Relaxed point defects in TiSrCu2O4 (P-1)

Each is one defect in a periodic cell, named by the atoms that it adds and removes. Nearby atoms may have rearranged, and its site needn't be the most stable one. Unless it was free, the lattice is the bulk crystal's, which may come from another functional.

O in place of one Sr atom (Cu16O33Sr7Ti8, charge -1, atomic moments summing to 1 μB), loosely relaxed in r2SCAN:
64
Lattice="4.1179 -6.9779 5.2574 4.2109 7.1224 5.3768 -3.7142 0.0644 10.4012" pbc="T T T"
O -0.175 0.558 3.207
Cu 1.473 0.621 4.037
Cu 1.341 -2.043 4.234
O 3.117 -1.963 4.253
O 3.4 4.906 4.434
O 3.192 0.734 4.678
O -1.02 -0.445 5.83
Cu 0.77 2.297 6.299
Ti 3.548 -6.431 6.511
O 2.588 -4.84 6.474
Cu 0.691 -0.391 6.472
Ti 3.733 0.902 6.638
O 2.514 2.471 6.747
Sr 4.085 4.424 6.824
O 5.076 -3.838 7.08
O 2.317 -0.385 7.267
O -1.957 0.715 8.439
O 4.002 0.896 8.596
Sr 3.013 -4.095 8.754
O 4.032 -1.929 9.053
Ti 2.699 -0.698 9.123
Sr 2.263 2.77 9.153
Cu -0.295 -2.058 9.273
Cu -0.33 0.638 9.254
Cu 5.715 0.74 9.259
O 3.799 4.817 9.281
Ti 2.645 6.402 9.342
O 1.491 -2.15 9.426
Cu 5.757 -1.918 9.425
O 1.331 5.089 9.666
O 1.374 0.659 9.917
O 7.452 0.651 9.89
O -2.823 -0.568 11.018
O 3.143 -0.503 11.197
O 3.09 -4.645 11.337
O 3.254 2.266 11.417
Cu -0.899 2.036 11.538
Cu 5.037 2.122 11.506
Cu -1.098 -0.502 11.662
Ti 1.805 -5.947 11.776
Sr 1.892 -2.527 11.843
Cu 4.88 -0.558 11.757
Ti 1.98 0.921 11.862
O 0.801 2.504 11.884
Sr 2.329 4.524 11.878
O 0.563 -4.603 12.214
O 6.542 -0.661 12.525
O 0.539 -0.461 12.466
O 2.17 0.851 13.795
O 1.958 -2.149 14.259
Sr 0.629 2.789 14.332
O 2.168 4.886 14.262
Ti 0.908 6.34 14.35
Ti 0.757 -0.69 14.499
Cu 3.833 0.853 14.578
Cu 3.68 -1.868 14.684
Sr 0.443 -4.061 14.79
O 5.576 0.943 15.158
O 1.292 -0.361 16.359
O 1.317 2.348 16.662
O 1.425 -5.072 16.761
Cu 3.025 -0.411 16.98
Cu 3.064 2.294 17.064
O 4.725 -0.492 17.713

O in place of one Sr atom (Cu16O33Sr7Ti8, charge -3, atomic moments summing to 1 μB), loosely relaxed in r2SCAN:
64
Lattice="4.1179 -6.9779 5.2574 4.2109 7.1224 5.3768 -3.7142 0.0644 10.4012" pbc="T T T"
O -0.117 0.515 3.05
Cu 1.488 0.821 3.949
O 1.449 2.783 3.855
Cu 1.382 -1.979 4.113
O 3.161 -1.922 4.236
O 3.315 4.963 4.359
O 3.207 0.708 4.703
O -0.991 -0.461 5.677
Ti 3.765 -6.125 6.314
Sr 4.228 -2.779 6.267
Cu 0.701 -0.426 6.361
Cu 0.763 2.298 6.379
Ti 3.746 0.976 6.634
O 2.605 -4.645 6.665
Sr 4.002 4.493 6.678
O 2.513 2.441 6.827
O 2.316 -0.507 7.189
O -1.917 0.533 8.334
O 3.997 0.826 8.555
O 3.936 -2.035 8.7
Sr 2.99 -4.294 9.083
Ti 2.595 -0.82 9.063
Cu -0.299 0.562 9.15
O 3.854 4.801 9.118
Ti 2.647 6.364 9.109
Sr 2.317 2.737 9.176
Cu -0.361 -2.218 9.308
Cu 5.65 -2.191 9.294
Cu 5.68 0.661 9.284
O 1.442 -2.254 9.529
O 1.39 5.01 9.58
O 1.402 0.601 9.83
O 7.422 0.666 9.861
O -2.789 -0.605 10.899
O 3.099 -0.633 11.153
Cu -0.919 2.174 11.239
O 3.302 2.212 11.4
O 3.07 -4.675 11.508
Cu -1.088 -0.513 11.565
Cu 5.077 2.212 11.648
Ti 1.799 -6.082 11.739
Cu 4.844 -0.565 11.714
O 0.811 2.463 11.716
Ti 2.003 0.896 11.794
Sr 2.355 4.535 11.836
O 0.519 -4.779 11.878
Sr 1.7 -2.66 12.051
O 6.524 -0.581 12.425
O 0.527 -0.45 12.42
O 2.145 0.912 13.733
Sr 0.327 2.814 14.144
O 2.098 4.789 14.209
O 1.973 -2.012 14.39
Ti 0.75 -0.575 14.391
Ti 0.894 6.344 14.35
Cu 3.854 0.874 14.453
Cu 3.727 -1.876 14.709
O 5.615 0.871 15.024
O 1.411 -4.907 16.42
O 1.286 -0.369 16.383
O 1.252 2.394 16.522
Cu 3.018 2.281 16.789
Cu 3.041 -0.411 16.942
O 4.74 -0.565 17.629

O in place of one Cu atom (Cu15O33Sr8Ti8, charge +1), loosely relaxed in r2SCAN:
64
Lattice="4.1179 -6.9779 5.2574 4.2109 7.1224 5.3768 -3.7142 0.0644 10.4012" pbc="T T T"
O -0.134 0.722 3.266
Cu 1.532 0.672 4.045
Cu 1.337 -2.072 4.313
O 3.129 -2.11 4.372
O 3.344 4.902 4.495
O 3.268 0.677 4.67
O -0.937 -0.48 5.845
Cu 0.924 2.269 6.232
Cu 0.806 -0.476 6.468
Ti 3.774 -6.124 6.587
O 2.555 -4.635 6.665
Sr 4.119 -2.571 6.688
Ti 3.843 0.994 6.699
O 2.699 2.489 6.682
Sr 4.282 4.482 6.81
O 2.482 -0.57 7.24
O -1.946 0.872 8.519
O 4.001 0.835 8.623
Sr 2.409 -4.27 9.086
O 3.931 -2.169 9.094
Sr 2.306 2.812 9.123
Ti 2.69 -0.711 9.189
O 3.82 4.822 9.21
Ti 2.638 6.357 9.235
Cu -0.363 -1.963 9.334
Cu -0.302 0.73 9.278
Cu 5.64 0.711 9.449
O 1.413 -2.045 9.567
Cu 5.666 -2.037 9.594
O 1.291 5.061 9.667
O 1.425 0.701 9.888
O 7.388 0.707 10.009
O -2.813 -0.476 11.019
O 3.237 -0.448 11.165
O 3.224 -4.685 11.418
O 3.232 2.347 11.409
Cu -0.997 2.247 11.54
Cu -1.074 -0.429 11.576
Cu 5.019 2.284 11.62
Cu 4.971 -0.452 11.792
Ti 1.999 0.994 11.823
Ti 1.985 -6.059 11.874
O 0.564 -4.775 11.887
Sr 2.175 -2.503 11.894
Sr 2.204 4.577 11.92
O 0.74 2.452 11.99
O 0.563 -0.566 12.365
O 6.639 -0.563 12.56
O 2.192 0.782 13.736
Sr 0.419 -4.269 14.272
O 1.914 -2.156 14.292
Ti 0.638 -0.721 14.255
O 2.105 4.928 14.332
Cu 3.904 0.76 14.393
Sr 0.768 2.763 14.439
Ti 0.816 6.355 14.453
Cu 3.589 -1.818 14.97
O 5.576 0.795 15.15
O 1.24 -0.458 16.2
O 2.655 -0.655 16.523
O 1.335 -4.732 16.584
O 1.653 2.068 16.84
Cu 3.393 0.997 17.052
O 4.78 -0.341 17.819

O in place of one Cu atom (Cu15O33Sr8Ti8, charge -1), loosely relaxed in r2SCAN:
64
Lattice="4.1179 -6.9779 5.2574 4.2109 7.1224 5.3768 -3.7142 0.0644 10.4012" pbc="T T T"
O -0.275 0.673 3.298
Cu 1.468 0.616 3.991
Cu 1.503 -2.093 4.168
O 3.296 -2.134 4.359
O 3.243 4.973 4.427
O 3.221 0.58 4.679
O -0.935 -0.523 5.841
Cu 0.834 2.207 6.255
Cu 0.833 -0.502 6.401
O 2.676 -4.588 6.519
Ti 3.646 -6.253 6.596
Ti 3.823 0.948 6.573
O 5.079 -4.871 6.65
Sr 4.146 -2.511 6.699
O 2.58 2.427 6.688
Sr 4.208 4.453 6.668
O 2.477 -0.629 7.219
O -1.979 0.732 8.455
O 4.035 0.815 8.516
Sr 2.356 -4.298 9.001
O 3.848 -2.238 9.082
Sr 2.388 2.764 9.129
O 3.961 4.822 9.117
Ti 2.637 -0.724 9.174
Cu -0.3 0.594 9.178
Cu 5.706 0.74 9.28
Ti 2.755 6.296 9.301
Cu -0.45 -2.062 9.518
O 1.356 -2.08 9.565
Cu 5.57 -1.971 9.552
O 1.465 4.991 9.702
O 1.407 0.67 9.836
O 7.427 0.719 9.944
O -2.834 -0.434 11.036
O 3.236 -0.466 11.093
O 3.152 -4.737 11.343
O 3.378 2.273 11.362
Cu 5.156 2.255 11.451
Cu 4.959 -0.481 11.717
Cu -1.09 -0.295 11.697
Ti 1.886 -6.08 11.763
Ti 1.96 1.047 11.833
O 0.939 2.513 11.842
Sr 2.158 -2.499 11.87
O 0.65 -4.62 11.995
Sr 2.412 4.471 12.023
O 0.609 -0.515 12.443
O 6.598 -0.597 12.54
O -1.603 1.679 12.555
O 2.158 0.865 13.785
Sr 0.189 2.755 14.091
O 2.068 -2.172 14.299
Sr 0.674 -4.292 14.428
Ti 0.822 -0.672 14.363
O 2.019 4.843 14.427
Ti 0.842 6.338 14.42
Cu 3.806 0.778 14.594
Cu 3.804 -1.942 14.735
O 5.538 0.778 15.217
O 1.404 -0.398 16.329
O 1.363 2.32 16.505
Cu 3.142 2.309 16.825
Cu 3.138 -0.402 16.95
O 4.791 -0.535 17.747

O in place of one Cu atom (Cu15O33Sr8Ti8, charge -3), loosely relaxed in r2SCAN:
64
Lattice="4.1179 -6.9779 5.2574 4.2109 7.1224 5.3768 -3.7142 0.0644 10.4012" pbc="T T T"
O -0.144 0.805 3.213
Cu 1.479 0.679 4.039
Cu 1.486 -2.037 4.227
O 3.277 -2.04 4.412
O 3.325 5.082 4.49
O 3.215 0.713 4.623
O -0.995 -0.601 5.882
Cu 0.87 2.233 6.296
Ti 3.755 -6.049 6.54
Cu 0.759 -0.57 6.461
Ti 3.842 0.977 6.525
O 2.568 -4.546 6.644
Sr 4.386 -2.536 6.683
O 2.606 2.486 6.712
Sr 4.157 4.547 6.72
O 2.465 -0.571 7.182
O 4.055 0.841 8.493
O -1.953 0.861 8.478
Sr 2.331 -4.267 9.034
O 3.911 -2.197 9.072
Ti 2.663 -0.688 9.097
Sr 2.504 2.79 9.137
O 3.957 4.904 9.119
Cu -0.281 0.778 9.22
Ti 2.614 6.341 9.223
Cu -0.394 -1.986 9.3
Cu 5.718 0.76 9.266
O 1.399 -2.038 9.526
Cu 5.648 -1.912 9.539
O 1.357 5.007 9.462
O 1.477 0.698 9.768
O 7.422 0.804 9.948
O -2.773 -0.439 11.02
O 3.274 -0.408 11.085
O 3.206 -4.736 11.345
Cu -0.98 2.334 11.318
O 3.244 2.411 11.462
Cu -1.011 -0.423 11.576
Cu 5.032 2.417 11.583
Ti 1.88 -6.077 11.686
Cu 5.018 -0.39 11.657
O 0.694 -4.52 11.789
Sr 2.314 -2.486 11.845
O 0.773 2.29 11.826
Ti 2.044 0.96 11.905
Sr 1.826 4.568 11.876
O 0.64 -0.633 12.357
O 6.64 -0.478 12.508
O 2.083 0.873 13.749
Sr 0.473 -4.179 14.203
O 2.055 -2.113 14.203
Sr 0.349 2.878 14.171
Ti 0.898 -0.645 14.314
O 2.063 4.923 14.274
Ti 0.938 6.475 14.468
O 5.644 0.771 15.195
Cu 3.654 -2.285 15.261
O 1.378 -0.296 16.283
O 1.319 -4.748 16.442
O 1.36 2.42 16.487
Cu 3.143 2.376 16.777
Cu 3.047 -0.433 17.116
O 3.2 -2.575 17.187
O 4.769 -0.274 17.806

O in place of one Cu atom (Cu15O33Sr8Ti8, charge -2, atomic moments summing to 1 μB), loosely relaxed in r2SCAN:
64
Lattice="4.1179 -6.9779 5.2574 4.2109 7.1224 5.3768 -3.7142 0.0644 10.4012" pbc="T T T"
O -0.13 0.807 3.216
Cu 1.501 0.674 4.039
Cu 1.494 -2.03 4.213
O 3.279 -2.041 4.399
O 3.31 5.067 4.465
O 3.232 0.701 4.643
O -0.973 -0.601 5.882
Cu 0.884 2.227 6.274
Ti 3.752 -6.05 6.547
Cu 0.773 -0.567 6.463
Ti 3.822 0.962 6.546
O 2.553 -4.558 6.647
Sr 4.273 -2.518 6.69
O 2.622 2.479 6.696
Sr 4.153 4.551 6.714
O 2.472 -0.569 7.193
O -1.964 0.837 8.47
O 4.056 0.828 8.509
Sr 2.302 -4.274 9.045
O 3.889 -2.192 9.102
Ti 2.655 -0.681 9.124
Sr 2.529 2.786 9.13
O 3.973 4.909 9.108
Cu -0.292 0.76 9.209
Ti 2.648 6.352 9.22
Cu -0.403 -1.993 9.321
Cu 5.701 0.768 9.316
O 1.387 -2.025 9.532
O 1.407 5.002 9.464
Cu 5.63 -1.933 9.561
O 1.452 0.719 9.785
O 7.423 0.798 9.96
O -2.773 -0.425 11.015
O 3.257 -0.389 11.1
O 3.219 -4.745 11.339
Cu -1.001 2.453 11.361
O 3.224 2.41 11.47
Cu -1.023 -0.432 11.584
Cu 5.015 2.405 11.585
Ti 1.914 -6.079 11.681
Cu 5.007 -0.382 11.67
O 0.713 -4.535 11.78
Sr 2.323 -2.493 11.832
Ti 2.019 0.971 11.903
O 0.735 2.329 11.881
Sr 1.87 4.566 11.878
O 0.629 -0.61 12.353
O 6.642 -0.464 12.506
O 2.087 0.864 13.746
Sr 0.477 -4.188 14.193
O 2.033 -2.125 14.18
Sr 0.436 2.854 14.25
Ti 0.897 -0.651 14.314
O 2.057 4.915 14.297
Ti 0.912 6.457 14.461
Cu 3.7 -2.227 15.071
O 5.652 0.757 15.205
O 1.385 -0.323 16.294
O 1.312 -4.706 16.466
O 1.387 2.386 16.552
Cu 3.17 2.368 16.781
O 3.159 -2.532 17.015
Cu 3.068 -0.489 17.066
O 4.759 -0.309 17.793

O in place of one Ti atom (Cu16O33Sr8Ti7, charge -2, atomic moments summing to 1.9 μB), loosely relaxed in r2SCAN:
64
Lattice="4.1179 -6.9779 5.2574 4.2109 7.1224 5.3768 -3.7142 0.0644 10.4012" pbc="T T T"
O 0.547 1.372 2.714
O -0.175 0.511 3.668
O 3.184 -1.993 4.317
Cu 1.384 -2.147 4.351
Cu 1.495 0.544 4.358
O 3.315 4.797 4.514
O 3.266 0.724 4.714
O -0.987 -0.513 5.893
Cu 0.718 2.253 6.336
O 2.576 -4.155 6.357
Cu 0.727 -0.466 6.519
Sr 4.128 -2.423 6.703
Ti 3.782 1.019 6.653
O 2.462 2.406 6.778
Sr 4.032 4.691 6.832
O 2.395 -0.592 7.239
O -1.984 0.711 8.442
O 3.908 0.808 8.575
Sr 2.552 -4.433 8.816
O 3.912 -2.195 9.09
Ti 2.604 -0.827 9.166
Cu -0.333 0.599 9.214
Cu 5.598 0.61 9.193
Sr 2.32 2.684 9.179
Cu -0.42 -2.175 9.349
O 3.83 4.726 9.342
Ti 2.486 6.185 9.342
O 1.379 -2.219 9.495
O 7.333 0.451 9.521
Cu 5.648 -2.078 9.583
O 1.378 0.569 9.884
O 1.312 4.84 9.888
O -2.624 -0.657 10.768
O 3.142 -0.633 11.148
Cu -0.63 2.685 11.205
O 3.058 -4.73 11.329
O 3.421 2.049 11.361
Cu 5.19 2.333 11.375
Cu -1.013 -0.546 11.524
Ti 1.786 -6.135 11.823
Cu 4.851 -0.605 11.818
Ti 2.06 0.857 11.837
O 1.008 2.449 11.842
Sr 1.915 -2.648 11.878
Sr 2.622 4.38 11.923
O 0.541 -4.693 12.067
O 0.555 -0.486 12.443
O 6.347 -0.787 12.806
O 2.168 0.836 13.776
O 1.992 -2.071 14.23
Sr 0.576 2.799 14.248
O 2.095 4.685 14.167
Ti 0.783 -0.664 14.369
Ti 0.868 6.29 14.442
Sr 0.249 -4.447 14.602
Cu 3.791 0.734 14.594
Cu 3.647 -2.077 14.925
O 5.512 0.759 15.187
O 1.827 -4.031 16.247
O 1.386 -0.287 16.343
O 1.259 2.474 16.673
Cu 3.037 2.354 16.918
Cu 3.137 -0.389 16.954
O 4.836 -0.589 17.637

O in place of one Ti atom (Cu16O33Sr8Ti7, charge -4), loosely relaxed in r2SCAN:
64
Lattice="4.1179 -6.9779 5.2574 4.2109 7.1224 5.3768 -3.7142 0.0644 10.4012" pbc="T T T"
O -0.192 0.312 3.615
Cu 1.474 0.506 4.204
Cu 1.525 -2.215 4.268
O 3.351 -2.102 4.295
O 3.293 4.78 4.581
O 3.216 0.705 4.699
O -0.998 -0.548 6.075
Cu 0.704 2.201 6.345
O 2.424 -3.965 6.443
Cu 0.759 -0.529 6.562
Ti 3.735 0.987 6.62
Sr 4.275 -2.427 6.713
O 3.652 -4.812 6.759
O 2.452 2.389 6.774
Sr 4.069 4.666 6.882
O 2.456 -0.66 7.214
O -2.027 0.684 8.504
O 3.886 0.791 8.559
Sr 2.666 -4.539 8.923
O 3.907 -2.235 9.1
Ti 2.586 -0.85 9.158
Cu -0.347 0.595 9.231
Cu 5.567 0.632 9.195
Sr 2.275 2.707 9.166
Cu -0.433 -2.201 9.368
O 3.943 4.638 9.388
Ti 2.655 6.219 9.351
O 1.369 -2.261 9.481
Cu 5.626 -2.125 9.642
O 7.281 0.429 9.576
O 1.382 0.549 9.851
O 1.432 4.825 9.993
O -2.683 -0.611 10.813
O 3.118 -0.668 11.136
Cu -0.578 2.758 11.198
O 3.394 2.035 11.302
Cu 5.158 2.25 11.341
O 3.033 -4.742 11.394
Cu -1.067 -0.461 11.551
Ti 1.789 -6.201 11.855
Sr 1.826 -2.67 11.874
Cu 4.782 -0.783 11.894
Ti 2.059 0.848 11.868
O 0.988 2.381 11.925
Sr 2.624 4.337 11.962
O 0.519 -4.73 12.144
O 0.524 -0.433 12.42
O 6.287 -0.98 12.844
O 2.204 0.96 13.781
O 2.234 -1.702 13.98
O 2.062 4.683 14.229
Ti 0.846 -0.643 14.343
Sr 0.521 2.785 14.271
Ti 0.825 6.275 14.476
Cu 3.83 0.741 14.595
Sr 0.375 -4.531 14.683
Cu 3.76 -2.065 14.92
O 5.545 0.733 15.233
O 2.119 -3.518 15.797
O 1.394 -0.265 16.313
O 1.242 2.45 16.688
Cu 3.134 -0.376 16.94
Cu 3.012 2.33 17.006
O 4.791 -0.602 17.699

O in place of one Ti atom (Cu16O33Sr8Ti7, charge -6), loosely relaxed in r2SCAN:
64
Lattice="4.1179 -6.9779 5.2574 4.2109 7.1224 5.3768 -3.7142 0.0644 10.4012" pbc="T T T"
O -0.075 0.245 3.471
Cu 1.552 0.415 4.192
Cu 1.409 -2.374 4.391
O 3.384 4.775 4.465
O 3.291 0.614 4.728
O -1.012 -0.518 5.903
O 2.828 -4.759 6.349
Cu 0.79 2.142 6.299
O 0.968 -2.619 6.408
Sr 3.416 -2.417 6.564
Cu 0.734 -0.563 6.562
Ti 3.824 0.957 6.717
O 2.549 2.412 6.74
Sr 4.16 4.694 6.792
O 2.392 -0.344 7.389
O -1.888 0.629 8.4
O 4.008 0.876 8.658
Sr 2.941 -4.628 8.756
O 3.975 -2.155 8.969
Sr 2.279 2.7 9.134
Cu -0.245 0.515 9.168
O 3.84 4.592 9.183
Cu -0.312 -2.202 9.348
Ti 2.704 -0.792 9.255
Cu 5.7 0.703 9.292
Ti 2.71 6.179 9.264
Cu 5.731 -2.089 9.382
O 1.491 -2.216 9.522
O 1.409 0.595 9.939
O 1.426 4.835 9.938
O -2.584 -0.565 10.736
O 3.159 -0.663 11.189
O 3.111 -4.736 11.295
O 3.431 2.013 11.37
Cu 5.265 2.194 11.43
Cu -0.968 -0.549 11.515
Cu -0.742 2.918 11.618
Ti 1.837 -6.194 11.733
Cu 4.893 -0.598 11.783
Sr 1.909 -2.707 11.868
Ti 2.055 0.891 11.857
O 0.97 2.427 11.923
Sr 2.771 4.343 11.933
O 0.618 -4.731 12.205
O 0.595 -0.537 12.454
O 6.348 -0.973 12.758
O 2.204 0.776 13.816
O 2.109 -2.138 14.211
O 2.182 4.633 14.209
Sr 0.647 2.723 14.344
Ti 0.827 -0.788 14.393
Ti 0.931 6.257 14.371
O -0.454 -2.11 14.536
Cu 3.865 0.729 14.578
Sr 0.753 -4.617 14.928
Cu 3.783 -2.073 14.879
O 5.601 0.811 15.112
O 1.305 -0.449 16.422
O 1.351 2.407 16.711
O 1.688 -3.664 16.918
Cu 3.078 -0.553 16.992
Cu 3.113 2.259 17.079
O 4.828 -0.598 17.617
O 3.744 0.515 19.851

O in place of one Ti atom (Cu16O33Sr8Ti7, charge -3, atomic moments summing to 1 μB), loosely relaxed in r2SCAN:
64
Lattice="4.1179 -6.9779 5.2574 4.2109 7.1224 5.3768 -3.7142 0.0644 10.4012" pbc="T T T"
O 0.306 1.323 2.557
O -0.177 0.498 3.686
Cu 1.406 -2.149 4.339
O 3.21 -2.005 4.315
Cu 1.504 0.523 4.32
O 3.31 4.792 4.528
O 3.263 0.725 4.709
O -0.987 -0.512 5.918
Cu 0.722 2.246 6.323
O 2.543 -4.086 6.353
Cu 0.735 -0.466 6.53
Ti 3.779 1.018 6.644
Sr 4.19 -2.432 6.71
O 2.464 2.412 6.782
Sr 4.035 4.689 6.839
O 2.409 -0.597 7.242
O -1.987 0.703 8.446
O 3.911 0.816 8.57
Sr 2.53 -4.44 8.814
O 3.907 -2.208 9.1
Ti 2.604 -0.828 9.168
Cu -0.336 0.61 9.221
Cu 5.601 0.629 9.196
Sr 2.293 2.69 9.182
Cu -0.429 -2.183 9.347
O 3.849 4.719 9.343
Ti 2.508 6.197 9.355
O 1.372 -2.215 9.501
O 7.334 0.449 9.536
Cu 5.641 -2.094 9.603
O 1.383 0.564 9.878
O 1.346 4.846 9.897
O -2.615 -0.684 10.756
O 3.149 -0.634 11.147
Cu -0.636 2.662 11.245
O 3.056 -4.727 11.333
O 3.425 2.042 11.343
Cu 5.181 2.367 11.364
Cu -1.013 -0.525 11.521
Ti 1.788 -6.136 11.83
Cu 4.855 -0.609 11.823
Ti 2.056 0.867 11.836
O 1.032 2.453 11.834
Sr 1.918 -2.644 11.886
Sr 2.638 4.371 11.915
O 0.542 -4.688 12.09
O 0.559 -0.482 12.437
O 6.354 -0.781 12.816
O 2.17 0.855 13.776
O 2.018 -2.037 14.207
Sr 0.551 2.797 14.227
O 2.087 4.671 14.154
Ti 0.801 -0.668 14.369
Ti 0.86 6.282 14.438
Sr 0.3 -4.452 14.649
Cu 3.79 0.734 14.602
Cu 3.685 -2.069 14.887
O 5.511 0.763 15.201
O 1.805 -4.057 16.307
O 1.389 -0.278 16.344
O 1.259 2.478 16.666
Cu 3.14 -0.387 16.948
Cu 3.037 2.359 16.936
O 4.831 -0.588 17.646

O in place of one Ti atom (Cu16O33Sr8Ti7, charge -5, atomic moments summing to 1 μB), loosely relaxed in r2SCAN:
64
Lattice="4.1179 -6.9779 5.2574 4.2109 7.1224 5.3768 -3.7142 0.0644 10.4012" pbc="T T T"
O -0.05 0.224 3.464
Cu 1.582 0.402 4.172
Cu 1.437 -2.369 4.316
O 3.38 4.799 4.473
O 3.306 0.598 4.739
O -0.984 -0.543 5.905
O 2.769 -4.699 6.334
Cu 0.803 2.158 6.275
O 0.941 -2.671 6.387
Sr 3.476 -2.402 6.586
Cu 0.746 -0.644 6.55
Ti 3.836 0.962 6.705
O 2.553 2.402 6.712
Sr 4.167 4.703 6.787
O 2.383 -0.38 7.373
O -1.883 0.635 8.39
O 3.995 0.866 8.647
Sr 3.014 -4.638 8.751
O 3.969 -2.157 9.002
Sr 2.286 2.709 9.116
Cu -0.253 0.537 9.18
Cu 5.701 0.692 9.216
O 3.864 4.583 9.174
Ti 2.682 -0.802 9.259
Ti 2.733 6.166 9.261
Cu -0.334 -2.203 9.369
Cu 5.724 -2.075 9.421
O 1.468 -2.203 9.529
O 1.409 0.602 9.942
O 1.424 4.839 9.913
O -2.579 -0.535 10.735
O 3.158 -0.645 11.187
O 3.128 -4.762 11.292
O 3.406 2.064 11.376
Cu 5.222 2.422 11.423
Cu -0.962 -0.53 11.52
Ti 1.824 -6.196 11.721
Cu -0.788 2.844 11.662
Cu 4.859 -0.708 11.829
Sr 1.941 -2.708 11.873
Ti 2.05 0.905 11.863
O 0.939 2.414 11.946
Sr 2.65 4.365 11.942
O 0.634 -4.732 12.179
O 0.607 -0.539 12.454
O 6.357 -0.958 12.754
O 2.219 0.782 13.82
O 2.1 -2.161 14.232
O 2.158 4.64 14.244
Ti 0.851 -0.778 14.383
Sr 0.617 2.73 14.359
Ti 0.932 6.28 14.386
O -0.437 -2.098 14.554
Cu 3.88 0.719 14.593
Sr 0.748 -4.599 14.898
Cu 3.781 -2.076 14.872
O 5.63 0.803 15.112
O 1.331 -0.443 16.421
O 1.359 2.403 16.718
O 1.634 -3.777 16.979
Cu 3.103 -0.542 16.991
Cu 3.12 2.25 17.079
O 4.849 -0.607 17.618
O 3.733 0.54 19.851

Sr in place of one O atom (Cu16O31Sr9Ti8, charge +2), loosely relaxed in r2SCAN:
64
Lattice="4.1179 -6.9779 5.2574 4.2109 7.1224 5.3768 -3.7142 0.0644 10.4012" pbc="T T T"
O -0.204 0.671 3.238
Cu 1.454 0.629 4.032
Cu 1.437 -2.091 4.289
O 3.232 -2.131 4.309
O 3.18 0.631 4.664
O 3.333 4.9 4.697
O -0.97 -0.598 5.855
Cu 0.795 1.799 6.394
Ti 3.713 -6.134 6.541
Cu 0.741 -0.679 6.534
O 2.472 -4.654 6.638
Ti 3.715 0.881 6.56
Sr 3.836 -2.584 6.657
O 2.53 2.455 6.688
Sr 4.715 4.43 6.82
O 2.436 -0.579 7.251
O -2.001 0.721 8.464
O 3.98 0.828 8.566
Cu 5.835 -1.842 8.67
Sr 2.299 -4.452 9.056
Sr 2.511 2.776 9.134
O 3.937 4.839 9.103
Cu -0.225 -2.043 9.164
Ti 2.687 -0.537 9.231
Cu -0.326 0.659 9.195
Ti 2.688 6.281 9.199
Cu 5.662 0.642 9.289
O 1.628 -2.116 9.354
O 1.4 4.921 9.498
O 1.4 0.689 9.845
O 7.367 0.679 9.988
O -2.805 -0.431 11.045
O 3.214 -0.562 11.162
Sr 5.399 -2.372 11.31
O 3.152 -4.711 11.401
Cu -1.092 2.302 11.543
O 3.174 2.297 11.457
Cu -1.078 -0.317 11.641
Cu 4.95 2.433 11.576
Ti 1.96 -6.135 11.822
Sr 1.737 -2.527 11.77
O 0.64 -4.738 11.854
Ti 1.892 0.977 11.902
Sr 2.064 4.516 11.93
O 0.665 2.4 11.95
Cu 4.643 0.14 12.257
O 0.552 -0.48 12.432
O 6.451 -0.498 12.557
O 2.153 0.833 13.813
O 1.993 -2.182 14.169
Sr 0.527 -4.329 14.279
Ti 0.807 -0.724 14.409
Sr 0.489 2.784 14.36
O 2.17 4.887 14.383
Cu 3.739 -2.014 14.535
Ti 0.815 6.284 14.505
Cu 3.805 0.685 14.608
O 5.537 0.651 15.248
O 1.293 -0.473 16.31
O 1.242 -4.707 16.596
O 1.352 2.205 16.605
Cu 3.131 2.112 16.801
Cu 2.98 -0.549 17.076
O 4.652 -0.589 17.849

Sr in place of one O atom (Cu16O31Sr9Ti8, charge +4), loosely relaxed in r2SCAN:
64
Lattice="4.1179 -6.9779 5.2574 4.2109 7.1224 5.3768 -3.7142 0.0644 10.4012" pbc="T T T"
O -0.16 0.806 3.307
Cu 1.065 2.405 3.29
Cu 1.552 -3.074 4.304
O 3.244 -2.043 4.307
O 3.232 4.901 4.543
Sr 1.497 -0.299 4.722
O 2.733 1.72 5.784
Cu 0.996 2.32 5.827
O -0.83 -0.594 5.918
Ti 3.721 -6.144 6.627
O 2.509 -4.624 6.622
Sr 3.889 -2.515 6.687
Ti 4.013 0.846 6.817
Sr 4.358 4.622 6.762
Cu 0.476 -0.707 7.339
O 2.423 -0.564 7.303
O -1.956 0.691 8.451
O 4.032 0.82 8.689
Sr 2.044 -4.336 9.042
Sr 2.491 2.751 9.105
O 3.813 -2.317 9.152
Ti 2.66 -0.728 9.249
O 4.135 4.921 9.172
Cu -0.326 0.674 9.293
Ti 2.707 6.264 9.269
Cu -0.455 -1.988 9.41
Cu 5.718 0.852 9.412
Cu 5.577 -2.283 9.56
O 1.327 -2.006 9.575
O 1.53 4.891 9.662
O 1.41 0.725 9.919
O 7.43 0.727 10.035
O -2.757 -0.339 11.075
O 3.275 -0.437 11.153
O 3.322 -4.801 11.321
O 3.204 2.325 11.425
Cu 5.006 2.337 11.469
Cu -0.996 -0.431 11.622
Ti 2.055 -6.099 11.788
O 0.805 -4.646 11.85
Sr 2.361 -2.614 11.754
Cu 4.999 -0.449 11.8
Ti 1.985 0.957 11.843
Cu -1.013 2.285 11.765
Sr 2.136 4.508 12.029
O 0.739 2.364 12.105
O 0.644 -0.656 12.433
O 6.664 -0.557 12.595
O 2.193 0.705 13.838
O 2.179 -2.361 14.181
Ti 1.08 -0.933 14.244
Sr 0.729 -4.354 14.321
Ti 0.729 6.325 14.429
Sr 0.692 2.746 14.521
O 2.001 4.874 14.487
Cu 3.848 0.591 14.641
Cu 3.869 -2.04 14.721
O 5.592 0.626 15.256
O 1.259 -0.38 16.22
O 1.323 -4.615 16.815
Cu 3.035 -0.391 16.936
O 1.427 2.36 16.921
Cu 3.23 2.319 17.016
O 4.656 -0.527 17.811
